Relaxed surfaces of FeMn2N3 (P63/mmc)

Miller indices refer to the conventional cell with roughly a = 3.5 Å, c = 12.1 Å. A slab's termination, or an adsorbate's site, needn't be the most stable one. Unless it was free, the lattice is the bulk crystal's, which may come from another functional.

A (0001) slab with O added as an adsorbate (Fe8Mn16N24O, net moment 1.7 μB), relaxed in RPBE with the first 32 atoms held:
49
Lattice="-6.8888 0 0 -3.4444 -6.1058 0 0 0 24.4482" pbc="T T F"
N -8.611 -5.137 5.94
N -5.167 -5.137 5.94
N -6.889 -2.084 5.94
N -3.444 -2.084 5.94
Mn -6.889 -4.128 6.044
Mn -3.444 -4.128 6.044
Mn -5.167 -1.075 6.044
Mn -1.722 -1.075 6.044
Fe -8.611 -5.068 7.906
Fe -5.167 -5.068 7.906
Fe -6.889 -2.015 7.906
Fe -3.444 -2.015 7.906
N -6.889 -4.055 7.97
N -3.444 -4.055 7.97
N -5.167 -1.002 7.97
N -1.722 -1.002 7.97
N -8.611 -5.115 9.946
N -5.167 -5.115 9.946
N -6.889 -2.062 9.946
N -3.444 -2.062 9.946
Mn -6.889 -4.105 9.967
Mn -3.444 -4.105 9.967
Mn -5.167 -1.052 9.967
Mn -1.722 -1.052 9.967
Mn -8.611 -5.053 11.981
Mn -5.167 -5.053 11.981
N -6.889 -4.044 12.002
N -3.444 -4.044 12.002
Mn -6.889 -2 11.981
Mn -3.444 -2 11.981
N -5.167 -0.991 12.002
N -1.722 -0.991 12.002
N -8.611 -5.094 13.91
N -5.167 -5.077 13.972
Fe -6.934 -4.129 14.04
Fe -3.399 -4.129 14.04
N -6.847 -2.054 13.981
N -3.486 -2.054 13.981
Fe -1.722 -1.081 14.023
Fe -5.167 -0.927 14.049
Mn -5.167 -5.042 15.901
Mn -6.912 -1.989 15.919
Mn -3.421 -1.989 15.919
N -7.027 -4.1 15.954
N -3.306 -4.1 15.954
N -1.722 -0.972 16.003
N -5.167 -0.856 15.983
Mn -8.611 -5.077 16.463
O -8.611 -5.069 18.055
